Relaxed structures from a DFT study of Au on Hf's site in HfO2 (P21/c)

They can include metastable forms and reference structures, such as a clean host or a free molecule. Learned potentials proposed many of the starting structures, and made any amorphous part.

A periodic cell (AuHf47O96, net moment 1 μB), relaxed in HSE06:
144
Lattice="-4.2489 10.3633 -5.2169 4.2489 10.3633 5.2169 11.0918 -5.1816 -5.2374" pbc="T T T"
Hf 7.735 5.381 -8.918
O 6.171 6.52 -7.954
O 6.657 3.856 -7.743
O 6.661 9.042 -7.746
O 8.457 11.242 -7.052
O 8.474 0.858 -7.039
O 3.372 6.053 -7.043
O 8.489 6.051 -7.043
Hf 5.083 4.969 -6.757
Hf 5.064 10.159 -6.757
Hf 7.298 2.37 -6.326
Hf 2.183 7.542 -6.305
Hf 7.304 7.568 -6.325
O 9.015 8.677 -6.066
O 9.028 -1.734 -6.039
O 9.015 3.442 -6.048
O 3.892 3.488 -6.003
O -1.19 8.614 -6.027
O 3.903 8.639 -6.031
O 5.733 1.26 -5.352
O 10.838 1.259 -5.354
O 10.852 6.439 -5.354
O 0.762 11.481 -5.41
O 10.841 11.63 -5.356
O 10.875 -3.94 -5.342
O 0.622 6.414 -5.327
O 5.747 6.437 -5.349
O 5.744 11.617 -5.341
O 6.224 3.926 -5.149
O 1.116 9.024 -5.092
O 6.218 9.106 -5.126
O 8.04 1.724 -4.438
O 2.962 6.853 -4.428
O 8.057 6.918 -4.449
O 2.959 12.092 -4.419
O 8.054 12.08 -4.438
O -2.228 12.179 -4.385
Hf 4.656 7.99 -4.155
Hf 9.772 7.999 -4.159
Hf 9.764 13.173 -4.153
Hf 9.766 -2.373 -4.148
Hf 4.665 2.795 -4.141
Hf 9.753 2.809 -4.149
Hf -0.46 7.97 -4.129
Hf 4.65 13.175 -4.149
Hf 1.774 10.574 -3.767
Hf 6.872 0.225 -3.695
Hf 11.938 0.247 -3.741
Hf 1.756 5.394 -3.678
Hf 6.89 5.395 -3.732
Hf 11.973 5.392 -3.7
Hf 6.873 10.583 -3.71
Hf 11.988 10.571 -3.713
Hf 6.871 15.76 -3.703
Au -0.769 13.119 -3.454
O 8.596 -0.87 -3.431
O 8.608 4.334 -3.448
O -1.64 9.491 -3.422
O 3.489 9.481 -3.429
O 8.594 9.497 -3.43
O 3.468 14.673 -3.422
O 8.588 14.667 -3.421
O 3.44 4.255 -3.342
O 5.295 1.333 -2.755
O 10.398 1.351 -2.737
O 0.195 6.491 -2.721
O 5.318 6.516 -2.74
O 10.421 6.531 -2.74
O 0.222 11.572 -2.722
O 5.313 11.699 -2.73
O 10.422 11.703 -2.745
O 5.299 16.876 -2.724
O 5.813 3.853 -2.584
O 5.792 -1.343 -2.504
O 0.667 3.827 -2.493
O 10.898 3.857 -2.51
O 0.665 9.001 -2.495
O 5.796 9.029 -2.512
O 10.902 9.034 -2.511
O 0.63 14.17 -2.478
O 5.782 14.213 -2.5
O 2.469 0.815 -1.777
O 7.62 0.883 -1.83
O 12.726 6.05 -1.814
O 2.518 6.056 -1.787
O 7.615 6.062 -1.834
O 2.51 11.232 -1.828
O 7.623 11.246 -1.821
O 2.474 16.38 -1.812
Hf 4.234 -0.226 -1.521
Hf -0.901 4.96 -1.525
Hf 4.332 5.03 -1.531
Hf 9.321 4.966 -1.533
Hf -0.892 10.112 -1.512
Hf 4.224 10.153 -1.54
Hf 9.337 10.152 -1.54
Hf 4.207 15.327 -1.535
Hf -0.916 15.404 -1.511
O 3.119 3.395 -1.153
Hf 1.297 2.344 -1.109
Hf 6.386 2.398 -1.066
Hf 11.536 2.387 -1.097
Hf 1.342 7.557 -1.087
Hf 6.459 7.581 -1.095
Hf 11.549 7.557 -1.098
Hf 1.361 12.699 -1.054
Hf 6.437 12.741 -1.088
Hf 1.343 17.915 -1.098
O 8.187 3.448 -0.829
O 13.268 3.458 -0.823
O 8.169 8.648 -0.814
O 3.042 8.662 -0.805
O 3.039 13.819 -0.798
O 9.986 6.437 -0.123
O 4.859 6.517 -0.12
O 4.866 11.627 -0.118
O 5.479 4.056 -0.044
O 0.243 3.93 0.095
O 10.482 3.929 0.104
O 0.225 9.112 0.118
O 5.361 9.126 0.1
O 10.471 9.108 0.102
O 0.236 14.301 0.113
O 5.352 14.283 0.118
O 0.241 19.465 0.109
O 7.187 6.892 0.787
O 12.302 6.898 0.789
O 2.024 6.97 0.827
O 2.073 12.076 0.81
O 7.18 12.079 0.801
O 2.061 17.257 0.8
Hf 3.781 7.998 1.081
Hf 8.906 7.988 1.079
Hf 3.799 13.167 1.086
Hf 5.99 5.38 1.459
Hf 6.018 10.569 1.519
O 2.655 4.504 1.645
O 2.612 9.513 1.809
O 7.729 9.489 1.781
O 2.613 14.668 1.805
O 4.439 6.511 2.488
O 4.437 11.695 2.503
O 4.915 9.018 2.712
Hf 3.35 10.135 3.692

A periodic cell (AuHf47O96, charge +2, net moment 1 μB), relaxed in HSE06:
144
Lattice="-4.2489 10.3633 -5.2169 4.2489 10.3633 5.2169 11.0918 -5.1816 -5.2374" pbc="T T T"
Hf 7.781 5.411 -8.954
O 6.191 6.447 -7.959
O 6.617 3.559 -7.659
O 6.642 8.993 -7.731
O 8.309 0.981 -7.024
O 3.379 6.039 -7.032
O 8.469 6.01 -7.032
O 8.469 11.215 -7.037
Hf 5.078 4.946 -6.77
Hf 5.088 10.128 -6.747
Hf 2.195 7.548 -6.303
Hf 7.309 7.539 -6.307
Au 7.378 2.478 -6.073
O 8.992 -1.671 -6.008
O 9.079 3.43 -6.039
O 3.919 3.473 -6.004
O 3.911 8.635 -6.026
O 9.03 8.619 -6.049
O -1.211 8.654 -6.021
O 5.803 1.33 -5.483
O 10.852 -3.9 -5.36
O 10.866 6.457 -5.361
O 0.631 11.624 -5.363
O 10.849 11.629 -5.372
O 10.839 1.272 -5.34
O 0.623 6.437 -5.33
O 5.747 6.38 -5.326
O 5.731 11.603 -5.342
O 6.327 3.895 -5.124
O 1.107 9.103 -5.119
O 6.224 9.084 -5.114
O 8.083 1.69 -4.439
O 2.933 6.893 -4.42
O 8.057 6.917 -4.412
O -2.178 12.08 -4.422
O 2.939 12.076 -4.446
O 8.023 12.094 -4.441
Hf 9.788 7.983 -4.156
Hf -0.446 13.172 -4.153
Hf 9.727 13.189 -4.219
Hf 9.771 -2.395 -4.15
Hf 4.618 2.809 -4.133
Hf 9.859 2.829 -4.105
Hf -0.459 7.986 -4.139
Hf 4.649 7.977 -4.135
Hf 4.647 13.171 -4.143
Hf 11.996 10.581 -3.758
Hf 6.861 0.14 -3.685
Hf 11.996 0.205 -3.713
Hf 1.745 5.403 -3.693
Hf 6.911 5.416 -3.666
Hf 12.005 5.423 -3.716
Hf 1.773 10.572 -3.717
Hf 6.845 10.577 -3.706
Hf 6.871 15.763 -3.708
O 8.587 -0.883 -3.416
O 3.46 4.299 -3.411
O 8.604 4.286 -3.425
O -1.628 9.494 -3.415
O 3.482 9.488 -3.419
O 8.613 9.524 -3.443
O 3.473 14.662 -3.407
O 8.637 14.707 -3.443
O 10.185 11.518 -2.945
O 5.315 1.314 -2.791
O 10.417 1.329 -2.735
O 0.169 6.52 -2.712
O 5.31 6.514 -2.719
O 10.422 6.507 -2.743
O 0.187 11.687 -2.738
O 5.299 11.703 -2.729
O 5.314 16.876 -2.727
O 5.793 -1.338 -2.507
O 5.779 3.844 -2.528
O 10.924 3.849 -2.515
O 0.632 3.874 -2.477
O 0.684 9.031 -2.508
O 5.786 9.03 -2.508
O 10.891 9.018 -2.507
O 0.673 14.201 -2.511
O 5.8 14.213 -2.502
O 7.631 0.877 -1.853
O 2.501 0.881 -1.819
O 7.624 6.048 -1.81
O 2.495 6.055 -1.811
O 12.739 6.08 -1.832
O 2.505 11.247 -1.821
O 7.593 11.216 -1.808
O 2.508 16.426 -1.822
Hf -0.861 10.189 -1.561
Hf 4.209 -0.216 -1.535
Hf -0.912 4.997 -1.484
Hf 4.216 4.966 -1.529
Hf 9.345 4.967 -1.529
Hf 9.29 10.095 -1.525
Hf 4.217 10.152 -1.527
Hf -0.899 15.322 -1.537
Hf 4.223 15.333 -1.53
Hf 1.322 2.389 -1.101
Hf 6.453 2.377 -1.113
Hf 11.542 2.362 -1.105
Hf 6.409 7.55 -1.089
Hf 1.333 7.561 -1.098
Hf 11.553 7.56 -1.102
Hf 6.435 12.736 -1.093
Hf 1.344 12.75 -1.097
Hf 1.333 17.921 -1.102
O 13.259 3.471 -0.851
O 3.038 3.467 -0.806
O 8.164 3.463 -0.818
O 3.038 8.648 -0.806
O 8.137 8.61 -0.819
O 3.034 13.859 -0.775
O 4.854 6.434 -0.114
O 9.991 6.439 -0.123
O 4.872 11.633 -0.111
O 0.225 3.941 0.107
O 5.36 3.923 0.09
O 10.473 3.924 0.098
O 0.218 9.127 0.1
O 5.348 9.104 0.105
O 10.421 9.12 0.107
O 0.244 14.304 0.104
O 5.355 14.285 0.122
O 0.227 19.495 0.128
O 2.045 6.918 0.81
O 7.172 6.886 0.789
O 12.295 6.908 0.789
O 2.069 12.113 0.805
O 7.207 12.059 0.786
O 2.072 17.257 0.784
Hf 3.778 7.988 1.085
Hf 8.875 7.963 1.082
Hf 3.783 13.191 1.097
Hf 6.002 5.39 1.518
Hf 6 10.572 1.516
O 2.615 4.307 1.793
O 2.617 9.514 1.796
O 7.72 9.482 1.797
O 2.578 14.713 1.865
O 4.438 6.514 2.49
O 4.445 11.712 2.489
O 4.917 9.036 2.721
Hf 3.36 10.167 3.685

A periodic cell (AuHf47O96, charge -5), relaxed in HSE06:
144
Lattice="-4.2489 10.3633 -5.2169 4.2489 10.3633 5.2169 11.0918 -5.1816 -5.2374" pbc="T T T"
Hf 7.757 5.402 -8.927
O 6.175 6.49 -7.928
O 6.67 3.826 -7.745
O 6.626 9.023 -7.692
O 8.577 0.881 -7.113
O 3.381 6.046 -7.016
O 8.475 6.047 -7.031
O 8.478 11.24 -7.04
Hf 5.091 4.935 -6.769
Hf 5.082 10.159 -6.706
Hf 7.372 2.34 -6.389
Hf 7.315 7.546 -6.294
Hf 2.192 7.555 -6.305
O 3.906 3.45 -6.046
O 9.056 3.48 -6.042
O 3.917 8.628 -6.021
O 8.987 8.643 -6.04
O -1.2 8.671 -6.036
O 8.907 -1.578 -5.745
O 10.829 11.712 -5.47
O 5.787 1.273 -5.381
O 0.631 11.647 -5.406
O 10.815 -3.888 -5.347
O 10.858 1.246 -5.319
O 5.724 6.42 -5.344
O 0.665 6.483 -5.319
O 5.739 11.638 -5.318
O 10.632 6.321 -5.201
O 6.24 3.925 -5.143
O 1.096 9.118 -5.115
O 6.211 9.111 -5.107
O 11.185 9.239 -5.067
O 8.096 1.685 -4.466
O 2.942 6.889 -4.407
O 7.997 6.934 -4.394
O -2.202 12.083 -4.439
O 2.896 12.106 -4.399
O 8.071 12.078 -4.44
Hf 4.661 2.802 -4.188
Hf 9.79 2.832 -4.168
Hf 9.822 7.985 -4.174
Hf 9.825 13.118 -4.167
Hf 9.747 -2.378 -4.07
Hf -0.492 7.988 -4.131
Hf 4.657 7.977 -4.136
Hf -0.434 13.167 -4.111
Hf 4.587 13.221 -4.051
Hf 11.981 5.469 -3.778
Hf 6.89 0.218 -3.712
Hf 11.993 0.216 -3.676
Hf 1.717 5.372 -3.719
Hf 6.879 5.398 -3.713
Hf 1.722 10.568 -3.677
Hf 6.887 10.586 -3.697
Hf 6.856 15.743 -3.68
O 3.59 14.945 -3.632
O 3.522 9.509 -3.493
O 3.477 4.297 -3.44
O 8.58 4.299 -3.414
O -1.663 9.489 -3.417
O 8.564 9.476 -3.42
O 8.604 14.653 -3.426
O 8.559 -0.89 -3.314
O 0.061 11.585 -2.891
O 5.332 1.339 -2.777
O 10.468 11.673 -2.774
O 10.402 1.333 -2.722
O 0.149 6.465 -2.73
O 5.308 6.5 -2.737
O 10.42 6.518 -2.679
O 5.345 11.664 -2.735
O 0.608 14.347 -2.668
O 5.322 16.922 -2.707
O 5.792 -1.313 -2.493
O 5.788 3.839 -2.541
O 10.886 3.838 -2.511
O 0.666 3.888 -2.482
O 0.642 8.944 -2.532
O 5.782 9.014 -2.505
O 10.869 9.003 -2.481
O 5.815 14.242 -2.508
O 2.474 16.501 -1.892
O 2.522 0.903 -1.822
O 7.612 0.875 -1.802
O 2.485 6.019 -1.83
O 7.606 6.03 -1.794
O 12.731 6.089 -1.809
O 2.327 10.849 -1.77
O 7.637 11.263 -1.83
Au 2.876 13.012 -1.659
Hf 4.213 4.951 -1.556
Hf 9.365 10.168 -1.594
Hf 4.228 -0.204 -1.536
Hf 9.35 4.968 -1.519
Hf 4.161 10.142 -1.544
Hf -0.81 10.243 -1.517
Hf -0.846 15.288 -1.522
Hf 4.106 15.364 -1.477
Hf -0.89 4.888 -1.433
Hf 1.318 2.374 -1.093
Hf 6.446 2.391 -1.109
Hf 11.551 2.383 -1.089
Hf 1.311 7.528 -1.105
Hf 6.448 7.578 -1.097
Hf 11.572 7.586 -1.084
Hf 6.373 12.749 -1.096
Hf 1.294 17.962 -1.122
O 3.095 8.514 -0.86
O 8.18 3.43 -0.82
O 3.031 3.479 -0.801
O 13.253 3.489 -0.821
O 8.17 8.656 -0.832
O 4.879 6.407 -0.147
O 9.993 6.458 -0.108
O 4.92 11.55 -0.092
O 5.376 3.914 0.036
O 10.47 3.935 0.108
O 0.306 9.067 0.096
O 5.34 9.089 0.111
O 10.448 9.127 0.125
O 5.402 14.256 0.094
O 0.227 19.526 0.092
O 0.23 3.904 0.15
O 2.94 15.067 0.274
O 2.078 6.863 0.788
O 12.299 6.876 0.828
O 7.135 7.019 0.79
O 2.117 11.997 0.819
O 7.21 12.075 0.779
O 1.982 17.398 0.809
Hf 3.627 13.23 1.017
Hf 3.773 7.996 1.071
Hf 8.887 8.004 1.075
Hf 1.228 15.576 1.405
Hf 5.98 5.407 1.47
Hf 5.987 10.604 1.512
O 2.517 4.233 1.832
O 2.599 9.467 1.806
O 7.735 9.526 1.792
O 2.368 14.148 2.347
O 4.418 6.576 2.448
O 4.458 11.726 2.512
O 4.925 9.079 2.713
Hf 3.332 10.179 3.682

A periodic cell (AuHf47O96, charge -3), relaxed in HSE06:
144
Lattice="-4.2489 10.3633 -5.2169 4.2489 10.3633 5.2169 11.0918 -5.1816 -5.2374" pbc="T T T"
O 5.999 6.625 -7.805
O 6.482 3.708 -7.653
O 6.719 9.059 -7.745
O 8.502 0.897 -7.076
O 3.317 6.021 -7.014
O 8.496 11.264 -7.048
Hf 5.141 4.99 -6.792
Hf 5.108 10.116 -6.768
O 8.492 6.041 -6.731
Hf 7.32 2.391 -6.34
Hf 2.199 7.543 -6.313
Hf 7.285 7.512 -6.333
O -1.182 8.574 -6.071
O 8.972 -1.663 -6.009
O 3.898 3.479 -6.01
O 3.908 8.629 -6.022
O 9.021 8.654 -6.034
O 8.946 3.504 -5.826
O 10.733 -3.798 -5.517
O 5.755 1.271 -5.365
O 10.842 1.282 -5.355
O 10.838 11.573 -5.355
O 0.654 6.394 -5.347
O 5.726 6.426 -5.272
O 10.866 6.422 -5.317
O 0.622 11.625 -5.339
O 5.739 11.619 -5.342
O 6.226 3.933 -5.08
O 1.089 9.102 -5.111
O 6.209 9.119 -5.124
O 8.059 1.679 -4.395
O 2.925 6.917 -4.403
O 2.924 12.078 -4.422
O 8.056 12.091 -4.425
O -2.283 12.376 -4.411
O 7.986 6.982 -4.31
Hf 4.674 2.814 -4.156
Hf -0.459 7.907 -4.155
Hf 9.846 -2.467 -4.132
Hf 9.756 2.803 -4.093
Hf 4.663 7.985 -4.143
Hf 9.749 7.969 -4.146
Hf -0.462 13.201 -4.146
Hf 4.647 13.153 -4.147
Hf 9.806 13.223 -4.138
Au -2.209 10.433 -4.021
Hf 6.906 0.19 -3.698
Hf 11.985 0.223 -3.724
Hf 1.776 5.381 -3.7
Hf 6.871 5.403 -3.688
Hf 11.982 5.395 -3.706
Hf 1.733 10.568 -3.685
Hf 6.89 10.587 -3.72
Hf 11.987 10.556 -3.738
Hf 6.873 15.766 -3.697
O 8.607 -0.915 -3.401
O 3.494 4.322 -3.424
O 8.578 4.315 -3.365
O 3.478 9.501 -3.428
O 8.604 9.513 -3.434
O 3.477 14.67 -3.448
O 8.55 14.682 -3.429
O -1.817 8.767 -2.993
O 10.433 11.625 -2.778
O 5.323 1.321 -2.735
O 10.424 1.316 -2.722
O 0.215 6.495 -2.732
O 5.303 6.525 -2.705
O 10.396 6.494 -2.73
O 0.205 11.731 -2.709
O 5.317 11.691 -2.744
O 5.282 16.882 -2.738
O 5.784 -1.347 -2.497
O 5.786 3.841 -2.494
O 10.892 3.842 -2.497
O 0.672 3.85 -2.506
O 5.793 9.03 -2.518
O 10.893 8.994 -2.514
O 0.692 9.053 -2.519
O 0.677 14.227 -2.496
O 5.765 14.199 -2.504
O 2.51 16.396 -1.868
O 7.624 0.845 -1.799
O 2.504 0.874 -1.816
O 7.589 6.022 -1.758
O 2.507 6.061 -1.808
O 12.719 6.068 -1.847
O 2.518 11.244 -1.821
O 7.622 11.232 -1.818
Hf 4.228 10.156 -1.551
Hf 9.356 10.159 -1.554
Hf 4.204 -0.228 -1.52
Hf -0.911 4.956 -1.509
Hf 4.226 4.971 -1.527
Hf 9.33 4.968 -1.513
Hf -1.006 10.09 -1.49
Hf -0.904 15.321 -1.516
Hf 4.204 15.32 -1.546
Hf 1.294 2.38 -1.102
Hf 6.442 2.357 -1.1
Hf 11.567 2.381 -1.08
Hf 1.317 7.574 -1.098
Hf 6.443 7.564 -1.096
Hf 11.574 7.555 -1.09
Hf 1.304 12.72 -1.086
Hf 6.467 12.753 -1.095
Hf 1.289 17.914 -1.104
O 8.161 3.431 -0.82
O 3.072 3.473 -0.849
O 13.185 3.543 -0.791
O 8.163 8.643 -0.829
O 3.043 8.659 -0.816
O 3.036 13.822 -0.813
O 4.87 6.446 -0.112
O 9.98 6.452 -0.119
O 4.893 11.617 -0.147
O 0.176 19.342 -0.031
O 5.367 3.931 0.101
O 10.439 3.934 0.112
O 0.234 3.976 0.09
O 0.231 9.091 0.122
O 5.358 9.112 0.078
O 10.458 9.118 0.104
O 0.252 14.255 0.113
O 5.354 14.269 0.111
O 2.135 17.087 0.658
O 2.064 6.927 0.788
O 7.175 6.927 0.796
O 12.291 6.901 0.793
O 2.094 12.046 0.778
O 7.198 12.086 0.792
Hf 3.785 8.005 1.075
Hf 8.904 7.993 1.073
Hf 3.788 13.159 1.071
Hf 6.007 5.407 1.513
Hf 6.012 10.579 1.497
O 2.66 4.394 1.774
O 2.604 9.479 1.819
O 7.74 9.506 1.789
O 2.598 14.613 1.836
O 4.463 11.687 2.432
O 4.439 6.54 2.49
O 4.948 9.045 2.66
Hf 3.383 10.153 3.724

A periodic cell (AuHf47O96, charge -2, net moment 1 μB), relaxed in HSE06:
144
Lattice="-4.2489 10.3633 -5.2169 4.2489 10.3633 5.2169 11.0918 -5.1816 -5.2374" pbc="T T T"
Hf 7.713 5.378 -8.931
O 6.159 6.514 -7.941
O 6.638 3.827 -7.736
O 6.661 9.032 -7.743
O 8.471 0.857 -7.043
O 3.36 6.031 -7.018
O 8.469 6.03 -7.025
O 8.439 11.249 -7.003
Hf 5.084 4.961 -6.754
Hf 5.071 10.156 -6.764
Hf 7.299 2.363 -6.325
Hf 2.187 7.554 -6.302
Hf 7.304 7.556 -6.322
O 3.929 3.428 -6.065
O 9.014 -1.72 -6.038
O 9.018 3.433 -6.049
O -1.192 8.626 -6.022
O 3.916 8.633 -6.042
O 9.006 8.663 -6.048
O 5.739 1.25 -5.351
O 10.835 1.268 -5.361
O 0.773 11.473 -5.396
O 10.843 11.625 -5.355
O 10.784 -3.94 -5.347
O 0.629 6.411 -5.331
O 5.735 6.433 -5.342
O 10.841 6.45 -5.331
O 5.749 11.612 -5.338
O 6.23 3.927 -5.145
O 1.117 9.028 -5.088
O 6.22 9.104 -5.121
O 8.039 1.724 -4.432
O 2.934 6.918 -4.417
O 8.039 6.914 -4.432
O -2.326 12.086 -4.419
O 2.971 12.091 -4.412
O 8.038 12.104 -4.407
Hf 9.785 -2.383 -4.163
Hf 9.755 2.811 -4.155
Hf 9.764 7.99 -4.152
Hf 9.764 13.169 -4.156
Hf 4.658 2.813 -4.147
Hf -0.459 7.973 -4.124
Hf 4.659 7.984 -4.141
Hf 4.655 13.175 -4.147
Hf 6.871 0.221 -3.692
Hf 11.962 0.25 -3.721
Hf 1.778 5.391 -3.696
Hf 6.86 5.392 -3.71
Hf 11.979 5.403 -3.705
Hf 1.78 10.58 -3.736
Hf 6.872 10.577 -3.708
Hf 11.979 10.57 -3.716
Hf 6.874 15.765 -3.701
O 3.53 4.38 -3.505
Au -0.746 13.09 -3.534
O 8.599 -0.867 -3.436
O 8.599 4.33 -3.446
O -1.638 9.489 -3.412
O 3.503 9.492 -3.426
O 8.596 9.504 -3.432
O 3.496 14.686 -3.43
O 8.602 14.693 -3.44
O 5.296 1.332 -2.755
O 10.393 1.358 -2.733
O 0.177 6.494 -2.728
O 5.321 6.527 -2.73
O 10.413 6.527 -2.732
O 5.326 11.704 -2.731
O 10.412 11.689 -2.745
O 5.309 16.883 -2.728
O 5.799 3.83 -2.572
O 0.301 11.531 -2.623
O 5.793 -1.341 -2.501
O 0.658 3.855 -2.52
O 10.901 3.859 -2.515
O 0.674 8.982 -2.498
O 5.804 9.029 -2.507
O 10.893 9.027 -2.501
O 5.797 14.213 -2.503
O 0.759 14.273 -2.408
O 2.497 0.817 -1.798
O 7.621 0.871 -1.826
O 7.614 6.043 -1.823
O 2.499 6.062 -1.807
O 12.714 6.053 -1.816
O 7.608 11.213 -1.801
O 2.575 11.266 -1.818
O 2.517 16.423 -1.815
Hf 4.24 -0.222 -1.518
Hf 4.235 4.921 -1.507
Hf -0.889 4.96 -1.532
Hf 9.322 4.961 -1.537
Hf -0.886 10.131 -1.517
Hf 4.235 10.149 -1.532
Hf 9.327 10.139 -1.531
Hf 4.211 15.331 -1.538
Hf -0.911 15.366 -1.536
Hf 1.408 2.398 -1.085
Hf 6.389 2.395 -1.056
Hf 11.539 2.394 -1.094
Hf 6.424 7.54 -1.088
Hf 1.336 7.554 -1.095
Hf 11.546 7.56 -1.091
Hf 1.352 12.722 -1.073
Hf 6.441 12.74 -1.093
Hf 1.341 17.914 -1.101
O 3.045 3.452 -1.035
O 8.212 3.423 -0.84
O 13.271 3.466 -0.825
O 8.159 8.621 -0.828
O 3.045 8.659 -0.813
O 3.061 13.826 -0.792
O 9.982 6.432 -0.123
O 4.823 6.477 -0.11
O 4.882 11.618 -0.115
O 5.547 4.043 -0.04
O 0.237 3.946 0.099
O 10.486 3.937 0.106
O 0.222 9.128 0.111
O 5.361 9.111 0.107
O 10.456 9.104 0.106
O 0.225 14.287 0.135
O 5.372 14.276 0.106
O 0.244 19.461 0.106
O 7.172 6.886 0.786
O 12.282 6.92 0.805
O 2.003 7.008 0.833
O 2.074 12.085 0.807
O 7.175 12.103 0.812
O 2.06 17.252 0.799
Hf 3.781 7.996 1.084
Hf 8.884 7.977 1.072
Hf 3.807 13.171 1.091
Hf 5.967 5.348 1.477
Hf 6.015 10.576 1.525
O 2.649 4.593 1.733
O 2.618 9.529 1.799
O 7.733 9.489 1.773
O 2.596 14.658 1.806
O 4.447 6.546 2.503
O 4.453 11.702 2.493
O 4.922 9.037 2.716
Hf 3.361 10.164 3.695

A periodic cell (AuHf47O96, charge +1), relaxed in HSE06:
144
Lattice="-4.2489 10.3633 -5.2169 4.2489 10.3633 5.2169 11.0918 -5.1816 -5.2374" pbc="T T T"
Hf 7.763 5.391 -8.947
O 6.185 6.459 -7.957
O 6.638 9 -7.734
O 6.651 3.641 -7.641
O 8.371 1.001 -7.002
O 3.381 6.041 -7.039
O 8.479 6.024 -7.045
O 8.472 11.213 -7.045
Hf 5.084 4.936 -6.77
Hf 5.084 10.13 -6.751
Hf 2.19 7.545 -6.315
Hf 7.303 7.533 -6.314
Au 7.391 2.489 -6.075
O 9.017 8.627 -6.052
O 8.994 -1.682 -6.009
O 9.089 3.445 -6.032
O 3.914 3.475 -5.995
O 3.9 8.64 -6.03
O -1.21 8.658 -6.018
O 10.848 -3.915 -5.354
O 5.813 1.344 -5.447
O 10.871 6.455 -5.366
O 0.629 11.624 -5.363
O 10.866 11.638 -5.417
O 10.85 1.275 -5.338
O 0.621 6.438 -5.337
O 5.739 6.382 -5.328
O 5.719 11.599 -5.347
O 6.323 3.896 -5.118
O 1.106 9.103 -5.124
O 6.21 9.074 -5.121
O 8.096 1.688 -4.442
O 2.931 6.89 -4.43
O 8.068 6.869 -4.449
O -2.183 12.072 -4.426
O 2.939 12.072 -4.448
O 8.01 12.072 -4.442
Hf 9.769 -2.393 -4.15
Hf 9.768 7.985 -4.157
Hf -0.456 13.17 -4.158
Hf 4.621 2.805 -4.133
Hf 9.865 2.829 -4.101
Hf -0.469 7.983 -4.14
Hf 4.642 7.976 -4.138
Hf 9.759 13.097 -4.147
Hf 4.651 13.165 -4.143
Hf 6.856 0.152 -3.701
Hf 11.995 0.205 -3.716
Hf 1.746 5.402 -3.694
Hf 6.909 5.414 -3.671
Hf 12.007 5.423 -3.715
Hf 1.767 10.572 -3.718
Hf 6.85 10.559 -3.704
Hf 11.93 10.618 -3.736
Hf 6.887 15.753 -3.706
O 8.583 -0.881 -3.422
O 3.463 4.303 -3.411
O 8.599 4.271 -3.414
O 8.525 9.418 -3.42
O -1.624 9.497 -3.415
O 3.471 9.486 -3.418
O 3.472 14.654 -3.407
O 8.635 14.667 -3.426
O 10.257 11.504 -2.947
O 5.31 1.313 -2.783
O 10.419 1.328 -2.737
O 0.18 6.524 -2.715
O 5.318 6.515 -2.727
O 10.419 6.495 -2.749
O 0.186 11.692 -2.742
O 5.293 11.698 -2.726
O 5.318 16.877 -2.737
O 5.792 -1.334 -2.52
O 5.778 3.842 -2.524
O 10.926 3.846 -2.51
O 0.638 3.878 -2.477
O 0.685 9.035 -2.506
O 5.764 9.031 -2.502
O 10.896 8.993 -2.527
O 0.674 14.204 -2.515
O 5.797 14.208 -2.5
O 7.63 0.885 -1.861
O 2.502 0.886 -1.82
O 2.505 6.064 -1.816
O 7.636 6.06 -1.823
O 12.734 6.068 -1.825
O 7.606 11.238 -1.829
O 2.5 11.255 -1.822
O 2.515 16.432 -1.836
Hf -0.86 10.196 -1.563
Hf 9.342 10.158 -1.603
Hf 4.208 -0.218 -1.538
Hf -0.928 5.002 -1.491
Hf 4.221 4.971 -1.53
Hf 9.349 4.964 -1.529
Hf 4.211 10.158 -1.525
Hf -0.895 15.321 -1.54
Hf 4.223 15.335 -1.536
Hf 1.314 2.384 -1.098
Hf 6.452 2.375 -1.112
Hf 11.558 2.358 -1.092
Hf 1.332 7.561 -1.099
Hf 6.439 7.571 -1.095
Hf 11.549 7.558 -1.107
Hf 6.433 12.732 -1.093
Hf 1.339 12.759 -1.092
Hf 1.334 17.921 -1.106
O 13.267 3.445 -0.827
O 3.034 3.47 -0.81
O 8.156 3.47 -0.811
O 8.148 8.649 -0.815
O 3.032 8.656 -0.802
O 3.028 13.868 -0.77
O 4.869 6.442 -0.126
O 9.996 6.44 -0.129
O 4.87 11.634 -0.11
O 0.223 3.936 0.109
O 5.356 3.925 0.089
O 10.47 3.92 0.1
O 0.226 9.127 0.105
O 5.347 9.109 0.11
O 10.44 9.135 0.084
O 0.223 14.31 0.101
O 5.351 14.288 0.123
O 0.226 19.471 0.146
O 2.056 6.91 0.803
O 7.187 6.887 0.777
O 12.299 6.899 0.788
O 2.069 12.113 0.808
O 7.206 12.057 0.785
O 2.067 17.263 0.784
Hf 3.782 7.989 1.081
Hf 8.883 7.987 1.057
Hf 3.767 13.212 1.112
Hf 6.008 5.396 1.506
Hf 5.99 10.58 1.521
O 2.613 4.303 1.79
O 2.613 9.503 1.807
O 7.709 9.479 1.806
O 2.565 14.716 1.88
O 4.446 6.512 2.468
O 4.439 11.718 2.494
O 4.912 9.039 2.728
Hf 3.345 10.137 3.711
